Relaxed structures: Y2PdPtGa4Al8

In Y2PdPtGa4Al8, every Pd atom was replaced by Co, Ni, Cu or Au. Each began in the structure of Y2PdPtGa4Al8, and the atoms and the lattice relaxed within its symmetry.

Y2PdPtGa4Al8 (I4/mmm), relaxed in PBEsol (VASP):
{"group": "I4/mmm", "cell": {"a": 5.875, "c": 16.631}, "sites": [["Al", "16m", 0.2496, 0.2496, 0.4137], ["Ga", "8g", 0, 0.5, 0.1784], ["Pd", "2b", 0, 0, 0.5], ["Pt", "2a", 0, 0, 0], ["Y", "4e", 0, 0, 0.2505]]}

Y2CoPtGa4Al8 (I4/mmm), relaxed in PBEsol (VASP):
{"group": "I4/mmm", "cell": {"a": 5.824, "c": 16.476}, "sites": [["Al", "16m", 0.2405, 0.2405, 0.4174], ["Co", "2b", 0, 0, 0.5], ["Ga", "8g", 0, 0.5, 0.1779], ["Pt", "2a", 0, 0, 0], ["Y", "4e", 0, 0, 0.247]]}

Y2NiPtGa4Al8 (I4/mmm), relaxed in PBEsol (VASP):
{"group": "I4/mmm", "cell": {"a": 5.833, "c": 16.443}, "sites": [["Al", "16m", 0.2427, 0.2427, 0.4164], ["Ga", "8g", 0, 0.5, 0.1777], ["Ni", "2b", 0, 0, 0.5], ["Pt", "2a", 0, 0, 0], ["Y", "4e", 0, 0, 0.2481]]}

Y2CuPtGa4Al8 (I4/mmm), relaxed in PBEsol (VASP):
{"group": "I4/mmm", "cell": {"a": 5.868, "c": 16.429}, "sites": [["Al", "16m", 0.2466, 0.2466, 0.4147], ["Cu", "2b", 0, 0, 0.5], ["Ga", "8g", 0, 0.5, 0.1775], ["Pt", "2a", 0, 0, 0], ["Y", "4e", 0, 0, 0.25]]}

Y2PtAuGa4Al8 (I4/mmm), relaxed in PBEsol (VASP):
{"group": "I4/mmm", "cell": {"a": 5.924, "c": 16.589}, "sites": [["Al", "16m", 0.246, 0.246, 0.0877], ["Au", "2b", 0, 0, 0.5], ["Ga", "8g", 0, 0.5, 0.178], ["Pt", "2a", 0, 0, 0], ["Y", "4e", 0, 0, 0.2533]]}
